Relaxed structures: amorphous Al50Si50 oxynitride with 45% N

A learned potential made each cell by melting and quenching, and DFT then relaxed it at 0 K.

A cell of the glass, with its volume free (Al21N27O33Si21), relaxed in r2SCAN+rVV10:
102
Lattice="10.5111 0 0 0 10.5111 0 0 0 10.5111" pbc="T T T"
O 5.926 5.706 0.019
O 1.886 1.341 0.243
O 8.284 5.029 0.421
N 9.531 7.954 0.371
N 3.914 9.849 0.356
O 1.7 8.645 0.463
O 3.551 6.382 0.551
O 3.33 3.652 0.696
Si 0.492 1.926 0.827
O 6.234 3.27 0.789
Al 7.022 1.517 0.981
Si 6.736 4.814 1.051
N 7.871 10.279 1.149
Al 1.98 10.356 1.187
N 0.286 3.509 1.395
Al 8.875 6.567 1.438
O 5.272 1.272 1.59
Al 4.657 2.916 1.621
Al 3.015 5.085 1.698
O 0.205 0.585 1.817
Si 4.452 10.391 1.922
O 7.544 7.467 2.184
N 1.516 5.797 2.376
Al 7.182 9.165 2.481
O 2.993 0.195 2.575
Al 9.082 0.473 2.569
N 7.963 2.027 2.607
Si 0.289 4.653 2.691
N 6.66 4.982 2.723
N 9.296 5.378 2.781
N 5.428 9.426 2.832
O 3.996 3.961 2.994
Al 8.108 3.931 3.157
O 2.984 7.889 3.281
Si 1.684 7.004 3.551
Al 7.149 6.558 3.681
N 8.561 9.617 3.68
O 0.338 7.878 3.86
Al 4.424 8.497 4.061
Al 7.116 1.685 4.324
N 0.47 3.975 4.258
N 5.223 1.96 4.386
Si 4.347 3.436 4.585
Si 9.508 8.548 4.606
O 10.027 1.346 4.736
N 5.782 7.404 4.66
O 2.151 6.043 4.868
Si 9.891 2.936 5.05
N 8.198 3.261 4.952
N 8.338 7.378 5.1
O 5.438 4.429 5.344
O 6.588 0.109 5.381
Si 4.971 0.62 5.455
N 2.921 3.35 5.527
Al 6.911 8.763 5.501
N 4.009 9.702 5.497
Si 1.508 4.332 5.606
Al 5.548 6.143 6.03
N 9.957 9.334 6.084
Al 10.464 0.521 6.213
Al 7.025 3.901 6.282
O 0.35 3.12 6.428
Si 2.466 6.628 6.449
O 1.77 0.531 6.455
O 4.016 6.541 6.665
N 1.847 8.192 6.67
Si 2.782 9.652 6.704
O 4.444 1.356 6.841
Al 2.796 2.046 6.811
Si 8.119 6.915 6.82
N 7.123 5.575 6.882
N 1.459 5.384 7.029
O 6.818 2.48 7.187
Si 0.18 8.366 7.242
N 6.985 8.217 7.267
N 9.735 6.949 7.505
O 9.684 1.359 7.661
Al 0.248 2.815 8.24
Si 0.261 5.742 8.213
Al 5.941 1.604 8.344
O 2.053 2.663 8.319
O 3.109 9.962 8.297
Si 6.062 8.472 8.669
O 0.471 9.018 8.725
O 5.634 10.133 8.653
N 10.086 4.379 8.816
O 4.02 4.73 8.92
Si 8.868 1.083 9.104
N 4.622 7.602 9.132
O 8.787 10.003 9.175
Si 4.154 0.131 9.366
N 4.48 1.77 9.421
Al 3.358 3.179 9.473
O 1.02 6.596 9.46
O 7.355 1.589 9.577
Si 4.582 6.004 9.706
Si 0.469 8.032 10.03
O 7.01 8.294 9.989
N 9.869 2.056 10.055
Al 9.623 3.925 10.47
Al 3.439 8.114 10.502
Si 8.314 9.125 10.464

A cell of the glass, with its volume free (Al21N27O33Si21), relaxed in r2SCAN+rVV10:
102
Lattice="10.4749 0 0 0 10.4749 0 0 0 10.4749" pbc="T T T"
N 4.03 4.423 0.413
Al 1.035 1.238 0.727
Al 3.867 2.504 0.664
O 1.643 5.362 0.896
O 0.576 9.918 0.986
Si 0.952 6.826 1.129
N 6.018 10.079 1.123
Al 7.779 3.424 1.246
O 6.3 4.562 1.199
Si 6.243 8.259 1.284
O 9.552 3.632 1.455
Al 7.852 0.147 1.629
Al 4.804 5.419 1.848
N 2.166 7.82 1.832
O 7.821 8.392 1.753
N 5.159 7.23 2.049
N 7.103 1.958 2.204
O 10.209 6.906 2.165
N 1.145 2.088 2.349
Si 1.425 9.252 2.302
N 4.069 1.991 2.429
O 2.616 10.355 2.422
Al 5.539 0.877 2.487
Si 0.133 3.417 2.671
Al 8.669 7.261 2.794
O 7.988 5.667 2.987
Al 3.58 7.531 3.011
Si 2.602 1.398 3.095
N 8.897 0.295 3.157
O 1.139 4.468 3.406
N 3.835 5.531 3.518
O 5.98 10.004 3.569
Al 8.184 1.864 3.693
O 9.259 3.392 3.886
N 0.687 9.292 3.853
Si 2.457 4.804 4.339
Si 8.362 4.834 4.309
Si 9.544 9.712 4.273
N 8.356 8.307 4.381
N 3.267 8.529 4.578
Si 6.681 8.995 4.601
Al 5.401 5.678 4.68
N 2.382 0.954 4.793
O 5.845 7.517 4.838
N 6.763 4.428 4.877
Si 2.051 9.667 4.925
O 2.912 3.464 5.187
O 1.709 5.928 5.328
O 7.662 1.989 5.431
N 9.272 5.747 5.397
Al 4.247 7.736 5.851
N 9.544 10.251 5.897
N 6.688 9.799 6.047
Si 2.432 2.114 6.078
Si 6.912 3.31 6.144
O 4.434 5.932 6.113
Si 0.292 6.119 6.081
Al 8.476 7.356 6.077
Al 7.964 0.517 6.462
O 1.53 9.519 6.475
O 1.071 2.77 6.815
O 5.683 2.619 6.917
N 10.213 7.57 6.923
Si 10.451 9.325 6.989
O 7.805 4.026 7.26
O 7.264 7.525 7.401
N 3.287 1.551 7.511
Al 6.112 9.001 7.525
O 0.588 5.337 7.562
N 4.493 7.973 7.642
O 3.87 4.219 7.908
Al 4.4 5.906 7.893
O 8.331 1.362 8.021
Si 4.427 2.723 7.979
Si 0.778 3.741 8.072
N 6.18 0.004 8.631
N 9.821 9.638 8.556
O 9.827 3.457 8.695
Al 10.135 6.625 8.674
Si 8.413 4.221 8.769
O 1.987 9.429 8.917
Al 2.995 0.439 8.99
O 5.814 5.45 9.016
Al 7.084 6.778 9.028
Al 3.315 8.216 9.025
Si 9.332 0.659 9.139
Al 6.871 1.584 9.246
N 8.604 5.834 9.159
O 3.12 6.391 9.226
O 1.808 3.917 9.297
N 5.105 2.482 9.6
O 0.185 1.358 9.708
Al 0.539 9.091 9.838
N 7.411 3.354 9.853
O 4.041 9.636 9.882
N 0.545 7.337 10.041
N 6.272 8.05 10.044
Si 5.687 9.675 9.974
Si 5.746 4.124 10.095
Si 2.636 5.047 10.13
O 8.265 0.656 10.406
O 2.638 1.43 10.436

A cell of the glass, with its volume free (Al21N27O33Si21), relaxed in r2SCAN+rVV10:
102
Lattice="10.5434 0 0 0 10.5434 0 0 0 10.5434" pbc="T T T"
Si 4.394 6.537 0.107
Al 1.672 4.821 0.167
O 5.521 3.517 0.284
O 4.929 10.228 0.289
O 2.365 0.27 0.379
O 3.199 7.623 0.472
Si 9.455 2.673 0.589
O 10.282 4.131 0.637
O 3.589 5.151 0.612
O 5.821 7.214 0.614
N 9.943 1.09 0.681
Al 3.799 3.296 0.653
O 8.359 9.276 0.823
O 2.047 3.391 1.224
O 1.117 6.18 1.16
Si 3.798 0.198 1.273
Si 6.784 4.036 1.269
Al 0.757 10.541 1.267
N 7.998 2.844 1.398
N 0.828 8.75 1.604
Si 2.019 7.521 1.705
Al 10.11 5.505 1.757
Si 6.957 7.015 1.829
N 3.875 1.804 2.025
Al 9.498 8.6 1.982
N 8.747 6.827 2.081
N 6.493 5.421 2.245
Al 2.071 2.398 2.652
O 3.879 9.806 2.673
O 1.035 0.936 2.818
O 6.55 8.179 2.892
Al 7.62 2.031 2.967
O 6.196 0.696 3.134
N 6.177 3.202 3.147
N 2.805 7.206 3.241
Si 5.072 1.968 3.28
O 9.552 9.825 3.298
N 10.263 4.837 3.414
Al 5.651 9.542 3.361
Si 6.173 4.822 3.812
Si 10.201 0.628 3.854
Al 8.931 6.008 3.896
N 8.999 1.846 4.037
Al 3.145 8.769 4.079
N 1.982 3.101 4.335
O 4.706 5.116 4.405
Si 0.7 4.276 4.648
O 4.417 2.069 4.73
Al 3.299 6.057 4.738
N 7.504 5.278 4.787
N 9.777 7.398 4.821
N 4.82 9.148 5.027
O 1.673 8.721 5.21
N 1.54 5.627 5.339
N 0.208 0.868 5.462
Si 2.964 2.269 5.452
Si 0.787 7.223 5.506
Si 9.526 2.107 5.632
O 7.424 8.82 5.595
O 2.891 0.555 5.739
O 10.303 3.572 5.854
Si 8.886 8.246 5.948
Si 5.945 8.445 6.141
Al 1.365 10.241 6.203
O 6.069 0.728 6.511
Al 7.403 5.707 6.506
O 6.012 6.802 6.499
Al 4.475 10.427 6.527
N 3.486 6.645 6.594
O 9.737 9.335 6.767
N 8.552 1.932 7.023
N 3.194 2.943 7.013
O 8.553 7.038 7.141
N 0.678 7.127 7.214
Al 2.012 5.879 7.318
Si 7.062 1.351 7.641
Si 4.707 6.998 7.654
N 5.23 8.747 7.709
O 7.335 4.76 7.94
N 1.49 9.93 8.012
N 4.087 0.532 8.245
Si 4.315 2.207 8.188
O 5.859 2.778 8.18
Si 9.915 6.946 8.2
Al 9.85 1.803 8.339
Si 10.469 9.465 8.264
Si 2.184 3.289 8.416
O 1.059 2.054 8.495
N 1.763 4.827 8.816
O 9.676 0.166 8.917
N 4.873 6.033 9.038
N 7.081 0.444 9.083
Al 2.372 0.603 9.063
O 9.765 5.688 9.108
Al 5.466 10.101 9.143
Al 5.975 4.478 9.189
Al 8.56 4.545 9.199
O 9.886 8.248 9.164
N 3.346 2.636 9.524
O 9.082 2.898 9.463
Al 8.483 0.058 10.299
O 7.35 4.861 10.393

A cell of the glass, with its volume free (Al21N27O33Si21), relaxed in r2SCAN+rVV10:
102
Lattice="10.4204 0 0 0 10.4204 0 0 0 10.4204" pbc="T T T"
O 4.219 7.111 0.012
Si 3.724 5.535 0.183
O 2.809 2.813 0.295
Al 6.699 4.078 0.253
N 9.563 7.255 0.421
N 4.923 4.451 0.674
Si 4.354 2.854 0.778
Al 2.606 9.815 0.758
Si 7.976 6.644 0.938
O 6.783 7.729 0.956
N 4.466 9.729 1.007
Si 5.476 0.659 1.215
O 2.496 5.492 1.315
Al 5.118 8.032 1.28
O 1.824 8.237 1.261
Si 9.089 3.13 1.396
Si 10.301 0.396 1.452
Si 0.232 7.886 1.651
O 1.546 0.558 1.784
N 7.468 3.425 1.787
O 10.345 4.038 1.863
O 6.893 0.286 1.961
O 9.503 1.659 2.217
N 9.926 9.365 2.206
N 4.911 2.062 2.255
Al 1.565 4.264 2.447
O 7.993 5.932 2.4
Al 2.507 6.818 2.642
O 4.236 7.385 2.685
Si 6.339 3.059 2.951
N 0.636 6.901 2.975
N 2.256 2.762 3.216
Si 1.861 1.158 3.34
O 8.038 8.095 3.531
Si 6.933 0.293 3.645
Al 3.954 2.888 3.798
N 5.3 4.129 3.768
O 2.406 5.251 3.809
Si 9.213 9.157 3.758
Si 7.807 6.546 3.918
N 7.104 2.014 4.105
N 5.6 9.766 4.105
N 2.732 0.006 4.17
O 0.452 0.958 4.249
Al 9.147 1.654 4.204
Al 5.127 7.936 4.175
N 8.424 0.016 4.387
Si 0.136 6.912 4.614
N 6.269 6.583 4.653
Si 4.29 0.119 4.85
N 9.12 5.961 4.883
O 10.238 8.547 4.892
O 3.71 8.018 5.138
N 4.535 1.866 5.236
Si 5.545 5.102 5.155
O 9.537 2.834 5.48
Si 2.313 5.282 5.503
Al 1.311 0.028 5.594
O 1.392 6.661 5.605
Al 6.288 2.451 5.776
Al 8.686 4.396 5.758
N 3.981 5.209 6.013
N 6.817 4.266 6.105
O 2.151 1.567 6.311
N 1.248 4.295 6.452
Si 3.361 8.639 6.575
N 4.131 10.197 6.566
Al 0.64 2.423 6.655
O 1.778 9.109 6.654
Si 3.743 1.477 6.764
O 7.573 9.111 7.085
N 0.087 0.553 7.182
N 6.245 1.544 7.368
O 9.042 4.527 7.53
Al 9.137 9.831 7.535
Al 4.175 5.951 7.702
N 3.682 7.647 7.834
Si 0.284 4.6 7.856
O 5.961 6.223 7.956
Al 6.776 7.796 8.024
N 3.897 2.527 8.082
Al 7.344 5.063 8.067
Al 6.738 10.414 8.062
Al 1.225 9.746 8.258
O 8.3 6.912 8.365
N 0.645 3.022 8.544
O 10.189 8.627 8.466
Si 5.523 2.372 8.627
O 8.329 0.501 8.713
O 0.38 6.005 8.691
O 6.46 3.73 8.91
O 5.838 9.085 8.891
Al 2.485 3.232 9.022
O 3.221 5.046 9.076
Si 9.741 7.173 9.122
Al 9.693 1.684 9.156
Al 4.048 8.724 9.232
N 2.588 9.842 9.393
O 8.941 2.847 10.242
O 7.641 5.479 10.247
O 10.365 0.502 10.295
N 5.456 1.789 10.277

A cell of the glass, with its volume free (Al21N27O33Si21), relaxed in r2SCAN+rVV10:
102
Lattice="10.596 0 0 0 10.596 0 0 0 10.596" pbc="T T T"
O 0.914 2.627 0.056
N 10.307 5.025 0.238
O 5.178 5.237 0.17
N 2.64 9.48 0.212
O 5.343 9.523 0.187
N 6.315 1.668 0.261
O 9.734 7.665 0.345
O 0.251 10.527 0.328
Al 2.631 2.865 0.379
Si 2.169 7.899 0.557
O 3.451 7.008 0.82
Al 9.216 10.137 1.022
Si 4.049 5.581 1.203
O 7.719 9.03 1.225
O 2.871 4.426 1.288
Al 1.884 0.119 1.427
N 3.021 1.561 1.548
N 8.466 1.224 1.605
O 7.029 6.399 1.619
O 1.165 7.658 1.832
Si 10.034 4.836 1.95
Si 10.127 7.707 2
Al 6.461 1.189 2.083
O 8.85 3.743 2.204
O 0.656 4.161 2.726
N 9.442 6.292 2.701
N 9.616 9.168 2.714
N 5.483 2.655 2.826
O 4.247 5.713 2.833
Si 3.928 1.903 2.932
Si 8.937 2.266 2.889
Al 7.697 9.128 2.944
Al 2.302 4.491 3.08
Si 7.712 6.245 3.055
N 1.575 10.511 3.327
N 6.721 10.516 3.414
O 10.279 1.588 3.507
O 4.17 0.56 3.803
O 3.61 8.227 3.781
N 2.877 2.921 3.914
Al 1.402 1.713 3.996
Si 6.456 3.423 3.984
O 7.402 7.683 4.003
Al 10.449 10.184 4.015
N 6.981 5.094 4.096
Si 3.657 6.672 4.074
N 7.792 2.34 4.176
Al 3.105 9.839 4.174
N 2.229 5.816 4.381
Si 7.306 0.749 4.757
O 8.708 10.505 5.125
O 4.73 6.333 5.252
Al 3.579 3.231 5.586
N 5.55 3.721 5.589
Si 6.064 5.439 5.556
O 0.326 9.601 5.65
O 1.146 1.602 5.762
Al 7.012 8.037 5.769
Si 1.614 5.545 5.923
O 10.587 5.244 6.006
O 3.14 10.04 5.996
N 6.308 0.946 6.102
O 2.237 4.039 6.425
O 5.677 8.909 6.557
Al 9.422 9.801 6.623
Al 1.523 10.498 6.684
Al 4.791 10.507 6.678
N 4.044 1.988 6.838
Si 5.742 2.384 6.765
N 6.676 6.449 6.789
O 8.406 8.374 6.818
O 2.05 6.643 6.985
Al 1.153 2.682 7.192
O 8.472 4.164 7.292
Si 9.931 4.948 7.474
O 9.872 0.204 7.93
Al 5.475 7.695 7.928
Al 8.036 6.98 8.044
O 1.315 9.277 8.108
N 1.728 1.201 8.197
Al 2.216 7.794 8.232
N 6.331 2.754 8.332
N 0.294 3.839 8.305
Si 3.338 1.568 8.362
N 9.732 6.383 8.404
N 4.521 0.322 8.721
Si 7.726 3.691 8.699
N 3.922 8.17 8.712
Al 0.557 0.001 9.112
N 6.837 7.67 9.286
O 7.459 5.109 9.412
Si 5.328 1.979 9.573
N 3.776 2.69 9.568
N 8.796 2.781 9.739
O 1.385 7.131 9.821
Si 4.079 9.504 9.795
Si 10.399 3.507 9.908
Si 10.379 6.502 9.957
O 8.202 10.554 10.001
Al 6.956 9.204 10.292
Al 6.633 6.168 10.516
Si 7.986 1.532 10.562

A cell of the glass, with its volume free (Al21N27O33Si21), relaxed in r2SCAN+rVV10:
102
Lattice="10.5685 0 0 0 10.5685 0 0 0 10.5685" pbc="T T T"
N 6.048 9.436 0.017
Si 2.944 1.235 0.087
N 2.768 2.91 0.109
Al 4.655 8.123 0.093
O 9.398 0.785 0.196
O 6.791 1.438 0.41
O 6.137 6.855 0.39
Al 7.422 8.123 0.428
N 1.467 0.311 0.583
Si 3.755 4.216 0.628
N 2.943 5.703 0.819
N 0.925 7.615 0.765
Si 5.88 0.25 1.046
Al 2.24 9.029 1.081
N 4.238 0.907 1.203
Si 10.442 4.513 1.431
O 9.073 3.552 1.588
O 3.744 8.124 1.649
N 8.672 8.595 1.599
Si 9.973 7.505 1.662
N 9.436 5.92 1.768
N 4.351 3.689 2.18
O 6.706 4.868 2.171
Al 0.903 0.504 2.439
Si 8.312 4.795 2.415
Al 3.256 6.622 2.397
Si 3.908 2.084 2.476
O 6.438 0.078 2.61
N 1.027 4.244 2.588
N 1.984 9.606 2.961
N 2.243 1.701 3.091
Si 5.418 4.671 3.153
Al 8.985 9.346 3.214
N 9.879 0.392 3.305
O 10.388 8.063 3.256
N 4.581 6.102 3.574
Si 1.433 3.145 3.695
O 2.051 6.949 3.785
N 4.64 1.513 3.943
Al 3.143 0.155 3.961
Si 6.326 0.906 4.049
Si 1.258 8.422 3.953
N 8.441 4.629 4.076
N 7.709 1.923 4.405
Si 9.434 1.373 4.598
O 8.166 8.837 4.632
O 0.108 2.618 4.689
N 5.738 3.949 4.684
Si 7.395 3.557 4.897
N 2.453 3.765 4.991
Al 2.058 5.646 5.122
Si 4.651 6.738 5.141
Al 4.23 3.007 5.217
O 3.652 9.718 5.244
O 6.195 10.513 5.332
O 0.966 8.882 5.442
Al 9.17 5.323 5.554
N 5.71 7.956 5.562
Si 7.436 8.097 5.831
Si 5.066 9.554 6.013
O 9.578 0.729 6.085
N 0.445 5.389 6.067
O 8.131 6.62 6.133
N 3.412 6.367 6.176
Al 0.976 3.517 6.288
O 7.984 3.964 6.391
O 1.658 1.457 6.754
O 4.234 2.29 6.805
Al 0.833 9.058 7.153
O 10.185 3.058 7.327
Al 10.525 1.306 7.446
N 7.537 8.602 7.455
Si 2.896 2.095 7.624
O 10.228 7.849 7.639
N 4.975 9.929 7.639
O 2.43 8.666 7.72
Al 0.225 6.189 7.757
Al 3.19 7.009 7.895
O 2.188 3.552 7.983
Al 8.7 3.805 7.993
Al 7.992 6.779 8.101
O 9.273 5.466 8.219
Al 9.037 9.133 8.455
Al 3.475 9.785 8.542
N 0.018 10.242 8.47
O 6.772 5.628 8.591
Al 6.442 9.63 8.6
O 1.719 6.327 8.794
O 7.863 0.094 8.92
O 3.102 0.999 8.929
N 4.488 7.099 9.107
O 8.216 2.703 9.188
O 0.546 1.962 9.275
Al 1.372 3.465 9.609
Si 5.594 5.933 9.636
O 8.454 7.825 9.588
Si 0.222 0.535 9.975
Si 8.058 1.348 9.99
O 4.983 4.5 10.15
O 3.297 9.335 10.198
N 0.496 4.809 10.423
Si 1.531 6.181 10.534
